Relaxed surfaces of ZnAl2S4 (Fd-3m)

Miller indices refer to the conventional cell with roughly a = 10.0 Å. A slab's termination, or an adsorbate's site, needn't be the most stable one. Unless it was free, the lattice is the bulk crystal's, which may come from another functional.

A (310) slab (28 Al, 56 S and 14 Zn atoms), relaxed in r2SCAN with the first 42 atoms held:
98
Lattice="10.0166 0 0 0 15.8376 0 0 0 24.4114" pbc="T T F"
S 2.597 0.118 10.138
S 2.411 8.037 10.138
Al 5.008 0 10.197
Al 0 7.919 10.197
S 7.606 7.801 10.255
S 7.419 15.72 10.255
S 4.915 2.317 10.87
S 0.093 10.235 10.87
Al 2.504 2.376 10.988
Zn 3.756 6.335 10.988
Al 2.504 10.294 10.988
Zn 1.252 14.254 10.988
S 0.093 2.435 11.106
S 4.915 10.353 11.106
S 7.606 4.869 11.721
S 7.419 12.788 11.721
S 2.411 4.633 11.839
Al 0 4.751 11.78
S 2.597 12.552 11.839
Al 5.008 12.67 11.78
S 9.923 7.068 12.454
S 5.102 14.987 12.454
Zn 6.26 3.168 12.572
Al 7.512 7.127 12.572
Zn 8.765 11.086 12.572
Al 7.512 15.046 12.572
S 5.102 7.186 12.69
S 9.923 15.105 12.69
S 2.411 1.702 13.305
S 2.597 9.621 13.305
S 7.606 1.466 13.423
Al 0 1.584 13.364
S 7.419 9.385 13.423
Al 5.008 9.503 13.364
S 0.093 3.9 14.038
S 4.915 11.819 14.038
Zn 3.756 0 14.156
Al 2.504 3.959 14.156
Zn 1.252 7.919 14.156
Al 2.504 11.878 14.156
S 4.915 4.018 14.274
S 0.093 11.937 14.274
S 2.822 6.616 6.763
S 2.186 14.534 6.763
S 7.139 6.398 6.91
S 7.886 14.316 6.91
Al 5.066 6.82 7.449
Al 9.959 14.739 7.449
S 0.224 1.113 7.628
S 4.784 9.032 7.628
Al 2.492 0.74 7.931
S 4.831 0.857 7.866
Al 2.516 8.659 7.931
S 0.177 8.776 7.866
Zn 1.77 5.191 8.156
Zn 3.239 13.11 8.156
S 7.343 3.32 8.383
S 7.682 11.239 8.383
S 2.715 3.155 8.601
S 2.293 11.074 8.601
Al 5.112 3.013 8.719
Al 9.913 10.931 8.719
Al 7.473 5.594 9.01
Al 7.552 13.513 9.01
Zn 8.675 1.677 9.302
S 5.069 5.468 9.332
Zn 6.35 9.596 9.302
S 9.956 13.386 9.332
S 9.943 5.616 9.471
S 5.081 13.535 9.471
S 2.593 6.222 15.029
S 2.416 14.141 15.029
Al 5.018 6.269 15.073
S 7.396 6.466 15.058
Al 10.007 14.188 15.073
S 7.629 14.385 15.058
Al 7.392 0.93 15.618
Al 7.633 8.849 15.618
S 9.789 0.776 15.799
Zn 8.697 4.701 15.826
S 5.236 8.695 15.799
Zn 6.328 12.62 15.826
S 5.14 0.78 16.023
S 9.885 8.698 16.023
Al 5.125 3.096 16.343
Al 9.9 11.014 16.343
S 2.69 2.892 16.356
S 2.318 10.81 16.356
S 7.383 2.971 16.791
S 7.641 10.889 16.791
Zn 0.436 2.668 16.871
Zn 4.573 10.587 16.871
Al 2.461 5.036 16.98
Al 2.547 12.955 16.98
S 4.704 5.278 17.373
S 0.304 13.197 17.373
S 0.29 4.809 17.689
S 4.718 12.727 17.689
